Relaxed crystal structures

CsSc2OTe2 (P4/mmm), relaxed in r2SCAN:
{"group": "P4/mmm", "cell": {"a": 4.349, "c": 8.847}, "sites": [["Cs", "1b", 0, 0, 0.5], ["Sc", "2f", 0, 0.5, 0], ["Te", "2h", 0.5, 0.5, 0.231], ["O", "1a", 0, 0, 0]]}

KSc2OTe2 (P4/mmm), relaxed in r2SCAN:
{"group": "P4/mmm", "cell": {"a": 4.309, "c": 8.302}, "sites": [["K", "1b", 0, 0, 0.5], ["Sc", "2f", 0, 0.5, 0], ["Te", "2h", 0.5, 0.5, 0.249], ["O", "1a", 0, 0, 0]]}

CsSc2OTeSe (P4mm), relaxed in r2SCAN:
{"group": "P4mm", "cell": {"a": 4.302, "c": 8.451}, "sites": [["Cs", "1a", 0, 0, 0.534], ["Sc", "2c", 0.5, 0, 0.0022], ["Te", "1b", 0.5, 0.5, 0.2466], ["Se", "1b", 0.5, 0.5, 0.7914], ["O", "1a", 0, 0, -0.0038]]}

RbSc2OTe2 (P4/mmm), relaxed in r2SCAN:
{"group": "P4/mmm", "cell": {"a": 4.33, "c": 8.506}, "sites": [["Rb", "1b", 0, 0, 0.5], ["Sc", "2f", 0, 0.5, 0], ["Te", "2h", 0.5, 0.5, 0.2413], ["O", "1a", 0, 0, 0]]}

CsSc2OTe2 (P4/mmm), relaxed in PBEsol:
{"group": "P4/mmm", "cell": {"a": 4.302, "c": 8.614}, "sites": [["Cs", "1b", 0, 0, 0.5], ["Sc", "2f", 0, 0.5, 0], ["Te", "2h", 0.5, 0.5, 0.2352], ["O", "1a", 0, 0, 0]]}

CsSc4SiO2Te2 (P4/mmm), relaxed in r2SCAN:
{"group": "P4/mmm", "cell": {"a": 4.308, "c": 12.596}, "sites": [["Cs", "1b", 0, 0, 0.5], ["Sc", "4i", 0, 0.5, 0.1431], ["Te", "2h", 0.5, 0.5, 0.3092], ["O", "2g", 0, 0, 0.1478], ["Si", "1c", 0.5, 0.5, 0]]}

CsSc4GeO2Te2 (P4/mmm), relaxed in r2SCAN:
{"group": "P4/mmm", "cell": {"a": 4.312, "c": 12.613}, "sites": [["Cs", "1b", 0, 0, 0.5], ["Sc", "4i", 0, 0.5, 0.1442], ["Te", "2h", 0.5, 0.5, 0.3097], ["O", "2g", 0, 0, 0.1487], ["Ge", "1c", 0.5, 0.5, 0]]}

CsSc4SnO2Te2 (P4/mmm), relaxed in r2SCAN:
{"group": "P4/mmm", "cell": {"a": 4.344, "c": 12.939}, "sites": [["Cs", "1b", 0, 0, 0.5], ["Sc", "4i", 0, 0.5, 0.157], ["Te", "2h", 0.5, 0.5, 0.3162], ["O", "2g", 0, 0, 0.1614], ["Sn", "1c", 0.5, 0.5, 0]]}

RbSc4As2Te3 (P-6m2), relaxed in r2SCAN:
{"group": "P-6m2", "cell": {"a": 4.062, "c": 18.417}, "sites": [["Te", "1a", 0, 0, 0], ["Sc", "2h", "1/3", "2/3", 0.1017], ["As", "2i", "2/3", "1/3", 0.1775], ["Sc", "2g", 0, 0, 0.261], ["Te", "2h", "1/3", "2/3", 0.3538], ["Rb", "1f", "2/3", "1/3", 0.5]]}

CsSc4N2Te3 (P4/mmm), relaxed in r2SCAN:
{"group": "P4/mmm", "cell": {"a": 4.351, "c": 13.017}, "sites": [["Cs", "1b", 0, 0, 0.5], ["Sc", "4i", 0, 0.5, 0.1659], ["Te", "2h", 0.5, 0.5, 0.3204], ["N", "2g", 0, 0, 0.1597], ["Te", "1c", 0.5, 0.5, 0]]}

CsSc4SnO2Te2 (Amm2), relaxed in r2SCAN:
{"group": "Amm2", "cell": {"a": 4.353, "b": 4.343, "c": 26.976}, "sites": [["Sn", "2a", 0, 0, 0], ["Te", "2a", 0, 0, 0.1519], ["Te", "2a", 0, 0, 0.849], ["Sc", "2b", 0.5, 0, 0.0747], ["Sc", "2b", 0.5, 0, 0.9243], ["Sc", "2a", 0, 0, 0.5748], ["Sc", "2a", 0, 0, 0.4245], ["O", "2b", 0.5, 0, 0.5776], ["O", "2b", 0.5, 0, 0.4233], ["Cs", "2b", 0.5, 0, 0.7345]]}

CsSc4SnO2Te2 (P-3m1), relaxed in r2SCAN:
{"group": "P-3m1", "cell": {"a": 3.574, "c": 18.993}, "sites": [["Sn", "1a", 0, 0, 0], ["Sc", "2d", "1/3", "2/3", 0.1192], ["O", "2d", "2/3", "1/3", 0.177], ["Sc", "2c", 0, 0, 0.2389], ["Te", "2d", "1/3", "2/3", 0.3403], ["Cs", "1b", 0, 0, 0.5]]}
